Relaxed point defects in Ag2Ga2TeS3 (C2)

Each is one defect in a periodic cell, named by the atoms that it adds and removes. Nearby atoms may have rearranged, and its site needn't be the most stable one. Unless it was free, the lattice is the bulk crystal's, which may come from another functional.

Ag in place of one Te atom (Ag13Ga12S18Te5, charge -1), loosely relaxed in r2SCAN:
48
Lattice="3.3177 -8.698 5.3261 3.3177 8.698 5.3261 -5.4901 0 10.7671" pbc="T T T"
S 1.187 -1.792 3.759
S 1.236 4.123 4.068
Ag -0.598 -0.078 4.596
Ag 3.311 -4.566 5.322
Ag 1.154 -2.833 6.029
Ag 1.316 2.776 6.243
S -0.539 1.181 6.933
Ga 3.8 5.552 7.322
Ga 3.79 -5.666 7.448
Ga 3.814 -0.259 7.467
S 1.937 -1.502 8.042
S 2 -7.198 8.066
S 1.973 4.359 8.099
Ga 0.113 -6.094 8.633
Ga 0.064 -0.282 8.616
Ga 0.073 5.546 8.611
S 4.503 1.262 9.014
S -1.695 -1.659 9.148
S -1.684 4.122 9.136
Ag 2.715 -2.939 10.009
Ag 2.74 2.788 10.016
Ag -3.397 0.18 10.057
Te 0.571 -4.599 10.703
Te 0.561 1.18 10.704
Te 0.576 7 10.705
Ag -1.569 -2.943 11.404
Ag 4.547 0.172 11.363
Ag -1.615 2.8 11.387
S 2.836 -1.653 12.262
S 2.825 4.11 12.271
S -3.372 1.276 12.404
Ga 1.034 -6.088 12.776
Ga 1.075 -0.277 12.79
Ga 1.074 5.541 12.799
S -0.847 -7.199 13.35
S -0.826 4.356 13.31
S -0.798 -1.496 13.366
Ga -2.671 -0.249 13.946
Ga -2.654 -5.682 13.969
Ga -2.65 5.552 14.089
S 1.683 1.177 14.477
Ag -0.162 2.782 15.171
Ag -0.016 -2.825 15.382
Te -2.169 1.092 16.089
Te -2.17 7.113 16.09
Ag 1.763 -0.07 16.817
S -0.089 4.121 17.348
S -0.024 -1.785 17.655

Ag in place of one Te atom (Ag13Ga12S18Te5, charge -3), loosely relaxed in r2SCAN:
48
Lattice="3.3177 -8.698 5.3261 3.3177 8.698 5.3261 -5.4901 0 10.7671" pbc="T T T"
S 1.174 -1.717 3.533
S 1.208 4.044 4.01
Ag -0.587 -0.273 4.776
Te 2.935 7.089 5.13
Ag 2.683 -4.823 5.45
Te 3.351 0.849 5.461
Ag 1.123 -2.481 5.868
Ag 1.482 2.703 6.195
S -0.466 1.146 6.954
Ga 3.72 5.617 7.139
S -0.504 -4.522 7.229
Ga 3.635 -5.755 7.493
Ga 4.141 -0.477 7.904
S 1.971 4.371 8.047
S 1.737 -1.641 8.065
S 1.957 -7.366 8.269
Ga 0.018 5.475 8.595
Ga 0.03 -0.335 8.679
Ga 0.068 -6.187 8.761
S 4.684 2.096 9.001
S -1.91 -1.492 9.179
S -1.633 3.984 9.168
Ag 2.732 -2.931 10.012
Ag -3.839 0.22 10.094
Ag 3.146 3.577 10.23
Te 0.869 1.182 10.651
Te 0.605 -4.638 10.769
Te 0.541 6.867 10.761
Ag 5.178 1.032 11.135
Ag -1.446 -2.769 11.292
Ag -1.345 2.653 11.418
S 2.853 -1.71 12.304
S -3.352 1.357 12.322
Ga 1.104 -6.173 12.791
Ga 1.122 -0.294 12.788
Ga 1.01 5.534 12.947
S -0.877 -7.18 13.235
S -0.774 -1.434 13.344
S -0.775 4.213 13.432
Ga -2.228 -5.235 13.794
Ga -2.698 5.412 13.833
Ga -2.609 -0.126 13.91
S 1.672 1.083 14.565
Ag -0.642 -3.592 15.088
Ag -0.247 2.592 15.343
Ag 1.631 -0.323 16.96
S -0.022 4.34 17.203
S -0.034 -2.236 17.274

Ag in place of one Te atom (Ag13Ga12S18Te5, charge -2, atomic moments summing to 0.6 μB), loosely relaxed in r2SCAN:
48
Lattice="3.3177 -8.698 5.3261 3.3177 8.698 5.3261 -5.4901 0 10.7671" pbc="T T T"
S 1.221 -1.778 3.656
S 1.181 4.127 3.999
Ag -0.565 -0.247 4.712
Te 3.244 1.054 5.298
Te 3.068 7.147 5.291
Ag 2.632 -4.886 5.386
Ag 1.01 -2.683 5.998
Ag 1.337 2.869 6.209
S -0.459 1.165 6.941
Ga 3.76 5.57 7.251
Ga 3.717 -5.694 7.423
Ga 3.875 -0.352 7.398
S 1.932 -1.521 8.058
S 2.004 4.334 8.134
S 1.996 -7.301 8.212
Ga 0.048 5.476 8.646
Ga 0.111 -6.134 8.735
Ga 0.138 -0.223 8.69
S 4.553 1.421 8.727
S -1.704 -1.515 9.224
S -1.66 4.012 9.192
Ag 2.718 -2.884 10.084
Ag -3.595 0.126 10.077
Ag 3.172 3.152 10.16
Te 0.845 1.227 10.731
Te 0.614 -4.625 10.772
Te 0.567 6.915 10.773
Ag 4.943 1.028 11.116
Ag -1.448 -2.814 11.407
Ag -1.39 2.728 11.465
S 2.901 -1.69 12.349
S -3.332 1.331 12.333
S 2.793 4.173 12.481
Ga 1.105 -6.153 12.808
Ga 1.152 -0.306 12.837
Ga 1.035 5.583 12.958
S -0.834 -7.224 13.279
S -0.734 -1.473 13.441
S -0.845 4.367 13.412
Ga -2.411 -5.483 13.802
Ga -2.634 -0.213 13.865
Ga -2.724 5.577 13.999
S 1.688 1.147 14.56
Ag -0.682 -3.666 15.055
Ag -0.201 2.687 15.227
Ag 1.702 -0.225 16.872
S -0.025 4.268 17.231
S -0.11 -1.969 17.455

Ag in place of one Ga atom (Ag13Ga11S18Te6, charge -2), loosely relaxed in r2SCAN:
48
Lattice="3.3177 -8.698 5.3261 3.3177 8.698 5.3261 -5.4901 0 10.7671" pbc="T T T"
S 1.104 -1.616 3.734
S 1.098 4.316 3.925
Ag -0.669 0.085 4.646
Te 3.256 -4.688 5.315
Te 3.216 1.137 5.266
Ag 1.237 -2.961 5.95
Ag 1.264 2.989 6.059
S -0.502 1.263 6.948
Ga 3.806 -0.25 7.347
Ga 3.807 5.629 7.404
Ag 3.819 -6.185 7.63
S 1.929 -1.468 7.947
S 1.674 -7.424 8.003
S 1.989 4.371 8.068
Ga 0.118 -0.227 8.6
Ga -0.007 -6.162 8.655
Ga 0.092 5.542 8.653
S 4.417 1.254 8.971
S -1.611 -1.642 9.161
S -1.613 4.1 9.181
Ag 2.689 -2.723 10.017
Ag -3.303 0.082 10.005
Ag 2.81 2.994 10.065
Te 0.634 -4.629 10.673
Te 0.73 1.171 10.702
Te 0.613 6.993 10.737
Ag 4.469 0.014 11.229
Ag -1.435 -2.95 11.404
Ag -1.38 2.864 11.452
S 2.77 -1.688 12.335
S -3.054 1.149 12.256
S 2.762 4.135 12.365
Ga 1.067 -6.025 12.801
Ga 1.053 5.561 12.847
Ga 1.043 -0.267 12.851
S -0.808 -7.225 13.34
S -0.736 -1.565 13.426
S -0.839 4.41 13.405
Ga -2.592 -0.29 13.871
Ga -2.659 -5.951 13.951
Ga -2.704 5.622 14.095
S 1.479 1.245 14.53
Ag -0.179 -3.032 15.435
Ag -0.293 2.936 15.379
Te -2.118 7.123 16.107
Ag 1.812 -0.037 16.724
S 0.049 -1.67 17.644
S 0.016 4.186 17.571

Ag in place of one Ga atom (Ag13Ga11S18Te6, charge -1, atomic moments summing to 0.7 μB), relaxed in r2SCAN:
48
Lattice="3.3177 -8.698 5.3261 3.3177 8.698 5.3261 -5.4901 0 10.7671" pbc="T T T"
S 1.123 -1.635 3.751
S 1.1 4.332 3.901
Ag -0.668 0.094 4.594
Te 3.24 1.171 5.277
Te 3.242 -4.679 5.358
Ag 1.211 -2.923 5.957
Ag 1.242 2.98 6.035
S -0.513 1.251 6.939
Ga 3.805 -0.248 7.351
Ga 3.798 5.61 7.411
Ag 3.845 -6.179 7.63
S 1.695 -7.377 7.959
S 1.934 -1.464 7.956
S 1.969 4.361 8.054
Ga 0.105 -0.234 8.598
Ga -0.009 -6.139 8.656
Ga 0.087 5.548 8.656
S 4.398 1.243 9.002
S -1.607 -1.661 9.162
S -1.628 4.109 9.187
Ag 2.692 -2.73 10.026
Ag -3.317 0.041 9.993
Ag 2.767 2.988 10.058
Te 0.634 -4.622 10.678
Te 0.715 1.158 10.704
Te 0.626 7.009 10.728
Ag 4.468 -0.02 11.237
Ag -1.443 -2.954 11.407
Ag -1.359 2.855 11.442
S -3.067 1.156 12.224
S 2.763 -1.686 12.336
S 2.771 4.136 12.343
Ga 1.069 -6.026 12.802
Ga 1.058 5.567 12.831
Ga 1.041 -0.266 12.856
S -0.805 -7.234 13.361
S -0.762 -1.551 13.428
S -0.825 4.399 13.401
Ga -2.597 -0.255 13.891
Ga -2.67 -6.009 13.964
Ga -2.677 5.625 14.077
S 1.501 1.242 14.533
Ag -0.18 -3.025 15.418
Ag -0.238 2.963 15.397
Te -2.111 7.107 16.115
Ag 1.818 -0.037 16.733
S 0.048 -1.671 17.634
S 0.03 4.177 17.628

Ga in place of one S atom (Ag12Ga13S17Te6, charge +1), relaxed in r2SCAN:
48
Lattice="3.3177 -8.698 5.3261 3.3177 8.698 5.3261 -5.4901 0 10.7671" pbc="T T T"
S 1.11 -1.683 3.856
Ga 0.921 3.99 3.896
Ag -0.731 -0.02 4.569
Ag 1.305 -3.072 6.029
Ag 1.329 2.695 6.313
S -0.555 1.124 6.918
Ga 3.798 -0.127 7.385
Ga 3.878 5.645 7.421
Ga 3.623 -6.35 7.528
S 1.707 -7.529 7.841
S 1.947 4.446 7.937
S 1.988 -1.452 7.951
Ga 0.069 -6.103 8.525
Ga 0.083 -0.318 8.626
Ga 0.053 5.568 8.654
S 4.382 1.325 9.064
S -1.647 4.12 9.145
S -1.631 -1.723 9.209
Ag -3.229 0.223 9.93
Ag 2.593 2.986 9.941
Ag 2.787 -2.572 10.038
Te 0.954 -4.64 10.549
Te 0.558 1.2 10.682
Te 0.557 6.981 10.74
Ag 4.488 -0.26 11.089
Ag -1.255 -3.055 11.383
Ag -1.558 2.87 11.444
S -3.3 1.171 12.339
S 2.74 4.134 12.258
S -3.181 -4.483 12.359
S 2.734 -1.611 12.369
Ga 1.13 -6.031 12.788
Ga 0.994 5.538 12.843
Ga 1.01 -0.155 12.852
S -0.788 -7.194 13.272
S -0.786 -1.479 13.41
S -0.947 4.41 13.389
Ga -2.624 -6.002 14.016
Ga -2.675 -0.302 13.971
Ga -2.757 5.723 14.158
S 1.578 1.348 14.52
Ag -0.104 -2.858 15.444
Ag -0.089 3.145 15.396
Te -2.134 1.275 15.984
Te -1.942 7.162 16.119
Te -2.06 -4.712 16.202
Ag 1.769 -0.023 16.666
S 0.014 -1.579 17.69

Ga in place of one S atom (Ag12Ga13S17Te6, charge +3), loosely relaxed in r2SCAN:
48
Lattice="3.3177 -8.698 5.3261 3.3177 8.698 5.3261 -5.4901 0 10.7671" pbc="T T T"
S 1.181 -1.719 3.677
Ag -0.586 -0.297 4.731
Ga 0.538 4.061 4.747
Te 3.28 -4.606 5.321
Te 2.857 6.818 5.352
Ag 1.229 -2.746 5.998
Ga 3.584 -6.677 6.747
Ag 1.384 2.562 6.684
S -0.586 1.105 6.921
Ga 3.819 -0.149 7.344
Ga 3.888 5.488 7.379
S 1.989 -1.418 7.997
S 2.043 -7.275 8.242
S 2.018 4.388 8.155
Ga 0.11 -5.989 8.566
Ga 0.106 5.604 8.643
Ga 0.053 -0.269 8.662
S 4.484 1.291 9.007
S -1.65 -1.753 9.141
S -1.572 4.113 9.093
Ag -3.73 -0.461 9.872
Ag 2.667 2.716 10.057
Ag 2.342 -2.453 10.191
Te 0.663 -4.623 10.715
Te 0.483 1.21 10.734
Te 0.505 7.004 10.752
Ag -1.38 -2.807 11.446
Ag 4.576 0.413 11.39
Ag -1.597 3.016 11.42
S -3.218 1.046 12.041
S 2.922 4.132 12.18
S 2.908 -1.481 12.371
Ga 1.175 5.486 12.73
Ga 1.085 -6.097 12.833
Ga 1.06 -0.178 12.837
S -0.79 -7.26 13.429
S -0.778 4.422 13.37
S -0.728 -1.456 13.469
Ga -1.992 6.262 13.752
Ga -2.614 -5.953 13.885
Ga -2.649 -0.271 13.88
S 1.686 1.344 14.452
Ag -0.033 -3.066 15.341
Ag -0.082 2.922 15.331
Te -2.22 1.265 15.953
Ag 1.794 0.174 16.681
S 0.041 -1.575 17.462
S 0.14 4.182 17.517

Ga in place of one S atom (Ag12Ga13S17Te6, charge -1), loosely relaxed in r2SCAN:
48
Lattice="3.3177 -8.698 5.3261 3.3177 8.698 5.3261 -5.4901 0 10.7671" pbc="T T T"
S 1.133 -1.666 3.764
Ga 1.076 4.019 3.757
Ag -0.648 0.019 4.663
Te 3.048 1.29 5.292
Ag 1.446 -2.826 6.039
Ag 1.003 3.313 6.144
S -0.353 -4.544 6.942
S -0.434 1.213 6.964
Ga 3.822 -0.205 7.332
Ga 3.789 -6.284 7.436
Ga 3.812 5.59 7.4
S 1.823 -7.483 7.903
S 2.114 -1.538 8.143
S 2.022 4.383 8.201
Ga 0.129 -6.111 8.572
Ga 0.204 -0.307 8.61
Ga 0.111 5.565 8.706
S 4.443 1.248 9.001
S -1.506 -1.731 9.153
S -1.61 4.11 9.169
Ag -3.329 -0.144 9.927
Ag 2.746 2.831 10.101
Ag 2.856 -3.151 10.347
Te 0.498 -4.669 10.711
Te 0.618 1.149 10.714
Te 0.612 7.016 10.775
Ag 4.548 -0.159 11.165
Ag -1.516 -2.87 11.49
Ag -1.479 2.862 11.454
S -3.228 1.099 12.171
S 2.783 -1.656 12.384
Ga 1.128 -6.073 12.812
Ga 1.194 5.507 12.796
Ga 1.046 -0.247 12.855
S -0.695 4.384 13.326
S -0.746 -7.257 13.398
S -0.787 -1.463 13.479
Ga -2.691 5.55 13.817
Ga -2.632 -6.02 13.933
Ga -2.668 -0.223 13.937
S 1.584 1.329 14.441
Ag -0.101 -2.982 15.448
Ag -0.291 2.884 15.354
Te -2.107 6.957 16.023
Te -2.144 -4.737 16.091
Ag 1.892 0.164 16.647
S 0.137 -1.485 17.515
S 0.03 4.134 17.596

Ga in place of one S atom (Ag12Ga13S17Te6, charge -3), loosely relaxed in r2SCAN:
48
Lattice="3.3177 -8.698 5.3261 3.3177 8.698 5.3261 -5.4901 0 10.7671" pbc="T T T"
S 1.156 -1.779 3.651
Ag -0.743 1.349 4.722
Te 3.059 1.093 5.253
Te 2.975 7.038 5.265
Ag 1.181 3.217 5.843
Ag 1.186 -3.033 5.934
S -0.44 1.401 7.22
S -0.479 -4.51 7.27
Ga 3.777 -0.28 7.336
Ga 3.801 5.587 7.268
Ga 3.523 -6.615 7.479
Ga 2.014 -8.662 7.915
S 1.955 -1.54 8.016
S 1.953 4.342 7.996
Ga 0.371 -6.732 8.555
Ga 0.149 -0.268 8.706
Ga 0.11 5.584 8.741
S 4.393 -4.568 8.819
S 4.36 1.375 8.82
S -1.697 -1.542 9.225
S -1.621 4.18 9.367
Ag 2.711 -3.088 10.1
Ag -3.637 -0.086 10.111
Ag 2.651 3.469 10.22
Te 0.557 -4.753 10.72
Te 0.923 1.114 10.771
Te 0.91 7.045 10.758
Ag -1.393 -2.931 11.343
Ag 4.32 1.445 11.336
Ag -1.192 2.733 11.461
S -3.083 1.201 12.218
S 2.75 -1.79 12.36
Ga 1.088 -0.332 12.942
Ga 1.105 5.595 12.878
Ga 1.063 -5.922 12.957
S -0.793 -7.216 13.407
S -0.796 -1.539 13.384
S -0.781 4.383 13.387
Ga -2.664 -5.938 13.84
Ga -2.675 -0.319 13.841
Ga -2.685 5.548 13.931
S 1.514 1.154 14.597
Ag -0.342 2.757 15.316
Ag -0.207 -2.947 15.425
Te -2.182 -4.738 16.061
Ag 2.03 -0.119 16.748
S 0.039 4.176 17.429
S 0.096 -1.601 17.577

Ga in place of one S atom (Ag12Ga13S17Te6, charge +2, atomic moments summing to 0.7 μB), relaxed in r2SCAN:
48
Lattice="3.3177 -8.698 5.3261 3.3177 8.698 5.3261 -5.4901 0 10.7671" pbc="T T T"
S 1.104 -1.695 3.852
Ga 0.893 4.03 3.953
Ag -0.742 -0.063 4.605
Ag 1.294 -3.071 6.041
Ag 1.301 2.702 6.302
S -0.557 1.113 6.92
Ga 3.654 -6.313 7.411
Ga 3.783 -0.121 7.396
Ga 3.898 5.614 7.432
S 1.775 -7.48 7.907
S 1.955 4.434 7.927
S 1.982 -1.455 7.955
Ga 0.068 -6.089 8.537
Ga 0.079 -0.312 8.641
Ga 0.07 5.562 8.659
S 4.393 1.319 9.078
S -1.626 4.107 9.143
S -1.644 -1.726 9.216
Ag 2.602 2.985 9.932
Ag -3.293 0.156 9.958
Ag 2.731 -2.546 10.057
Te 0.942 -4.642 10.569
Te 0.57 1.207 10.687
Te 0.534 6.978 10.753
Ag 4.451 -0.18 11.163
Ag -1.259 -3.037 11.383
Ag -1.555 2.855 11.435
S -3.17 -4.495 12.345
S -3.296 1.154 12.316
S 2.744 4.124 12.253
S 2.748 -1.599 12.383
Ga 1.131 -6.046 12.797
Ga 1.018 5.538 12.84
Ga 1.009 -0.146 12.852
S -0.784 -7.218 13.293
S -0.788 -1.469 13.399
S -0.931 4.387 13.376
Ga -2.622 -6.019 14
Ga -2.679 -0.314 13.984
Ga -2.66 5.761 14.064
S 1.594 1.343 14.524
Ag -0.051 -2.855 15.39
Ag -0.079 3.124 15.387
Te -2.148 1.28 15.981
Te -2.031 7.135 16.128
Te -2.054 -4.668 16.159
Ag 1.759 -0.016 16.678
S -0.008 -1.587 17.647

Ga in place of one S atom (Ag12Ga13S17Te6, charge -2, atomic moments summing to 0.5 μB), loosely relaxed in r2SCAN:
48
Lattice="3.3177 -8.698 5.3261 3.3177 8.698 5.3261 -5.4901 0 10.7671" pbc="T T T"
S 1.155 -1.656 3.758
Ga 1.081 4.021 3.81
Ag -0.618 0.037 4.661
Te 3.026 1.286 5.302
Ag 1.452 -2.817 6.036
Ag 1.005 3.334 6.184
S -0.34 -4.561 6.925
S -0.448 1.242 6.957
Ga 3.839 -0.271 7.269
Ga 3.812 5.599 7.401
Ga 3.803 -6.252 7.499
S 1.817 -7.476 7.904
S 2.079 -1.539 8.141
S 2.034 4.389 8.231
Ga 0.138 -6.099 8.582
Ga 0.197 -0.297 8.582
Ga 0.115 5.575 8.696
S 4.445 1.224 8.957
S -1.513 -1.733 9.133
S -1.607 4.125 9.176
Ag -3.345 -0.168 9.914
Ag 2.75 2.771 10.098
Ag 2.839 -3.121 10.287
Te 0.485 -4.649 10.718
Te 0.59 1.144 10.72
Te 0.635 7.025 10.765
Ag 4.541 -0.128 11.145
Ag -1.534 -2.851 11.485
Ag -1.495 2.879 11.487
S -3.248 1.098 12.142
S 2.782 -1.661 12.364
Ga 1.115 -6.051 12.811
Ga 1.21 5.495 12.781
Ga 1.053 -0.25 12.857
S -0.656 4.376 13.346
S -0.748 -7.248 13.403
S -0.787 -1.458 13.483
Ga -2.702 5.486 13.829
Ga -2.645 -6.014 13.938
Ga -2.66 -0.185 13.927
S 1.595 1.325 14.443
Ag -0.301 2.855 15.368
Ag -0.12 -2.99 15.467
Te -2.125 6.951 16.03
Te -2.156 -4.754 16.107
Ag 1.906 0.164 16.654
S 0.212 -1.53 17.532
S 0.02 4.141 17.59

Ga in place of one Te atom (Ag12Ga13S18Te5, charge +1), loosely relaxed in r2SCAN:
48
Lattice="3.3177 -8.698 5.3261 3.3177 8.698 5.3261 -5.4901 0 10.7671" pbc="T T T"
S 1.175 -1.766 3.785
S 1.201 4.159 3.938
Ag -0.607 -0.038 4.598
Ga 3.3 -4.772 5.326
Ag 1.311 -2.891 5.989
Ag 1.247 2.832 6.163
S -0.556 1.203 6.933
Ga 3.815 -0.217 7.434
Ga 3.742 5.549 7.369
Ga 3.847 -5.835 7.518
S 2.014 -7.196 8.002
S 1.973 -1.478 8.019
S 1.904 4.352 8.077
Ga 0.118 -6.07 8.619
Ga 0.081 -0.261 8.606
Ga 0.03 5.572 8.642
S -1.644 -1.673 9.138
S 4.469 1.276 9.078
S -1.764 4.151 9.165
Ag 2.68 -2.914 10.009
Ag -3.368 0.052 10.03
Ag 2.671 2.844 10.009
Te 0.57 -4.609 10.704
Te 0.563 1.174 10.706
Te 0.575 7.038 10.707
Ag -1.536 -2.916 11.401
Ag 4.518 0.043 11.388
Ag -1.538 2.86 11.392
S 2.906 4.143 12.238
S 2.785 -1.67 12.271
S -3.335 1.29 12.336
Ga 1.028 -6.068 12.786
Ga 1.061 -0.259 12.806
Ga 1.114 5.567 12.769
S -0.76 4.349 13.333
S -0.863 -7.194 13.412
S -0.833 -1.474 13.39
Ga -2.708 -5.846 13.905
Ga -2.671 -0.209 13.978
Ga -2.593 5.554 14.042
S 1.705 1.201 14.479
Ag -0.089 2.84 15.25
Ag -0.166 -2.889 15.42
Te -2.168 1.188 16.09
Te -2.169 7.08 16.09
Ag 1.765 -0.033 16.819
S -0.052 4.153 17.481
S -0.021 -1.765 17.626

Ga in place of one Te atom (Ag12Ga13S18Te5, charge +3), loosely relaxed in r2SCAN:
48
Lattice="3.3177 -8.698 5.3261 3.3177 8.698 5.3261 -5.4901 0 10.7671" pbc="T T T"
Ga 0.668 2.364 2.683
S 1.106 -1.666 3.635
S 1.064 4.242 3.772
Ag -0.628 -0.031 4.645
Te 3.296 1.155 5.313
Te 3.285 6.949 5.317
Ga 1.876 -4.94 5.816
Ag 1.176 -2.304 5.937
Ag 1.237 2.933 6.008
S -0.515 1.259 6.898
Ga 3.751 -0.331 7.38
Ga 3.715 5.465 7.376
S 1.925 -7.226 7.933
S 1.928 -1.502 8.097
S 1.93 4.256 8.078
Ga 0.072 -0.194 8.587
Ga 0.069 5.528 8.614
Ga 0.031 -6.067 8.709
S 4.436 1.23 8.994
S -1.652 -1.625 9.075
S -1.702 4.147 9.155
Ag 2.588 -2.908 10.12
Ag 2.746 2.813 10.093
Ag -3.398 -0.135 10.181
Te 0.52 -4.601 10.739
Te 0.579 1.193 10.705
Te 0.558 7.015 10.684
Ag -1.469 -2.741 11.308
Ag 4.559 -0.016 11.295
Ag -1.449 2.945 11.391
S -3.183 -4.449 12.309
S 2.841 -1.65 12.284
S -3.223 1.28 12.342
S 2.891 4.125 12.284
Ga 1.071 -6.038 12.797
Ga 1.084 -0.266 12.784
Ga 1.049 5.597 12.762
S -0.765 -1.509 13.373
S -0.729 4.296 13.414
S -0.741 -7.29 13.526
Ga -2.57 -0.275 13.959
Ga -2.57 5.531 13.964
S 1.651 1.193 14.491
Ag 0.175 -2.663 15.38
Ag -0.075 2.859 15.458
Ag 1.775 0.038 16.826
S 0.026 -1.719 17.637
Ga 0.571 2.338 18.666

Ga in place of one Te atom (Ag12Ga13S18Te5, charge -1), loosely relaxed in r2SCAN:
48
Lattice="3.3177 -8.698 5.3261 3.3177 8.698 5.3261 -5.4901 0 10.7671" pbc="T T T"
S 1.035 -1.642 3.699
S 1.176 4.079 3.77
Ag -0.675 0.07 4.696
Ag 1.391 -2.762 5.92
Ag 1.274 2.899 6.025
S -0.376 -4.516 6.9
S -0.513 1.257 6.986
Ga 3.785 -5.925 7.185
Ga 3.774 5.51 7.385
Ga 3.819 -0.266 7.46
S 1.971 -7.26 8.007
S 1.887 4.331 8.044
S 1.952 -1.495 8.053
Ga 0.13 -6.074 8.574
Ga 0.091 -0.263 8.621
Ga 0.014 5.548 8.635
S 4.403 1.195 9.107
S -1.627 -1.698 9.151
Ag 2.726 -3.015 9.993
Ag -3.392 0.004 10.039
Ag 2.691 2.878 9.998
Te 0.57 -4.644 10.704
Te 0.569 1.198 10.705
Te 0.575 7.002 10.706
Ag -1.578 -3.015 11.426
Ag 4.547 -0.001 11.376
Ag -1.554 2.88 11.405
S 2.771 -1.694 12.26
S -3.268 1.202 12.309
Ga 1.014 -6.068 12.84
Ga 1.056 -0.257 12.792
Ga 1.128 5.544 12.776
S -0.828 -7.246 13.419
S -0.803 -1.487 13.354
S -0.743 4.328 13.365
Ga -2.67 -0.263 13.949
Ga -2.632 5.515 14.015
Ga -2.658 -5.92 14.234
S 1.661 1.252 14.433
S 1.518 -4.508 14.511
Ag -0.125 2.895 15.383
Ag -0.267 -2.772 15.484
Ga -2.169 -4.392 16.091
Te -2.174 1.121 16.088
Te -2.172 6.984 16.085
Ag 1.845 0.074 16.732
S -0.032 4.076 17.638
S 0.121 -1.632 17.703

Ga in place of one Te atom (Ag12Ga13S18Te5, charge -3), loosely relaxed in r2SCAN:
48
Lattice="3.3177 -8.698 5.3261 3.3177 8.698 5.3261 -5.4901 0 10.7671" pbc="T T T"
S 1.03 -1.557 3.543
S 1.024 4.06 3.768
Ag -0.67 -0.032 4.782
Ga 3.009 -4.387 5.314
Te 3.175 1.067 5.312
Te 3.147 6.996 5.281
Ag 1.191 -2.754 5.949
Ag 1.287 3.027 6.068
S -0.454 1.239 7.007
Ga 3.56 -5.894 7.123
Ga 3.811 5.522 7.314
Ga 3.764 -0.382 7.415
S 1.836 -1.547 8.042
S 1.844 -7.332 8.112
S 2.033 4.277 8.137
Ga 0.116 5.467 8.641
Ga -0.002 -6.148 8.721
Ga 0.096 -0.223 8.723
S 4.42 1.158 8.917
S -1.707 -1.593 9.245
S -1.652 4.092 9.187
Ag 2.681 -2.923 10.051
Ag -3.559 0.041 10.102
Ag 3.816 3.54 10.085
Te 0.885 1.266 10.702
Te 0.586 -4.669 10.768
Te 0.605 6.896 10.777
Ag 4.449 0.25 11.273
Ag -1.51 -2.939 11.43
Ag -1.348 2.748 11.419
S 2.819 -1.7 12.335
S -3.277 1.323 12.265
S 2.623 4.052 12.47
Ga 1.07 -0.244 12.817
Ga 1.074 -6.118 12.859
Ga 1 5.532 12.972
S -0.788 -7.296 13.343
S -0.789 -1.437 13.367
S -0.896 4.331 13.43
Ga -2.688 -0.197 13.842
Ga -2.805 5.505 13.976
Ga -2.543 -5.846 14.168
S 1.586 1.134 14.603
Ag -0.449 -3.285 15.188
Ag -0.257 2.784 15.37
Ag 1.775 -0.196 16.849
S -0.046 -1.828 17.543
S 0.028 4.128 17.519

Ga in place of one Te atom (Ag12Ga13S18Te5, charge +2, atomic moments summing to 0.6 μB), loosely relaxed in r2SCAN:
48
Lattice="3.3177 -8.698 5.3261 3.3177 8.698 5.3261 -5.4901 0 10.7671" pbc="T T T"
S 1.131 -1.646 3.649
S 1.115 4.113 3.751
Ag -0.627 -0.101 4.743
Te 3.236 1.179 5.325
Te 3.201 6.969 5.312
Ga 2.136 -4.889 5.604
Ag 1.133 -2.432 5.936
Ag 1.213 3 6.064
S -0.501 1.259 6.944
S -0.348 -4.547 7.008
Ga 3.739 -0.387 7.326
Ga 3.736 -5.998 7.414
Ga 3.698 5.523 7.393
S 1.942 -7.318 8.088
S 1.932 -1.547 8.092
S 1.946 4.276 8.132
Ga 0.103 -0.201 8.623
Ga 0.056 5.53 8.647
Ga 0.087 -6.111 8.709
S 4.448 1.168 8.941
S -1.644 -1.619 9.091
S -1.707 4.124 9.196
Ag 2.709 -3.012 10.097
Ag 2.921 2.849 10.132
Ag -3.422 -0.183 10.184
Te 0.685 1.232 10.71
Te 0.542 6.99 10.745
Te 0.534 -4.609 10.755
Ag -1.413 -2.731 11.323
Ag 4.516 0.085 11.384
Ag -1.411 2.902 11.454
S -3.307 1.332 12.229
S 2.798 -1.691 12.294
S -3.174 -4.401 12.356
Ga 1.068 -6.045 12.817
Ga 1.078 -0.251 12.803
Ga 1.083 5.542 12.807
S -0.827 -1.417 13.369
S -0.776 -7.267 13.543
S -0.713 4.28 13.485
Ga -2.661 -0.137 13.893
Ga -2.62 5.487 13.974
S 1.646 1.21 14.511
Ag 0.068 -2.727 15.313
Ag -0.079 2.822 15.565
Ag 1.762 0.034 16.836
S 0.007 -1.786 17.589
Ga 0.545 2.356 18.637

Ga in place of one Te atom (Ag12Ga13S18Te5, charge -2, atomic moments summing to 0.6 μB), relaxed in r2SCAN:
48
Lattice="3.3177 -8.698 5.3261 3.3177 8.698 5.3261 -5.4901 0 10.7671" pbc="T T T"
S 1.068 -1.598 3.616
S 1.041 4.074 3.835
Ag -0.681 -0.013 4.705
Ga 2.883 -4.623 5.344
Te 3.228 1.112 5.305
Te 3.162 7.027 5.283
Ag 1.235 -2.829 6.001
Ag 1.271 2.941 6.115
S -0.474 1.204 6.984
Ga 3.686 -5.863 7.251
Ga 3.799 5.549 7.328
Ga 3.789 -0.307 7.413
S 1.88 -1.507 8.031
S 1.891 -7.267 8.064
S 2.004 4.301 8.118
Ga 0.014 -6.129 8.708
Ga 0.096 -0.227 8.719
Ga 0.088 5.486 8.659
S 4.47 1.236 8.934
S -1.71 -1.581 9.241
S -1.674 4.072 9.18
Ag 2.654 -2.891 10.043
Ag 3.673 3.557 10.043
Ag -3.548 0.079 10.096
Te 0.881 1.238 10.715
Te 0.586 -4.652 10.758
Te 0.603 6.92 10.771
Ag 4.449 0.234 11.276
Ag -1.5 -2.915 11.425
Ag -1.345 2.744 11.402
S 2.822 -1.696 12.336
S -3.273 1.323 12.295
S 2.615 4.071 12.468
Ga 1.079 -6.126 12.825
Ga 1.062 -0.271 12.832
Ga 0.994 5.552 12.965
S -0.793 -7.31 13.301
S -0.802 -1.474 13.414
S -0.904 4.347 13.407
Ga -2.683 -0.207 13.879
Ga -2.492 -5.826 14.024
Ga -2.793 5.517 13.993
S 1.614 1.131 14.588
Ag -0.5 -3.347 15.272
Ag -0.202 2.803 15.312
Ag 1.732 -0.235 16.825
S -0.11 -1.865 17.529
S 0.015 4.148 17.491
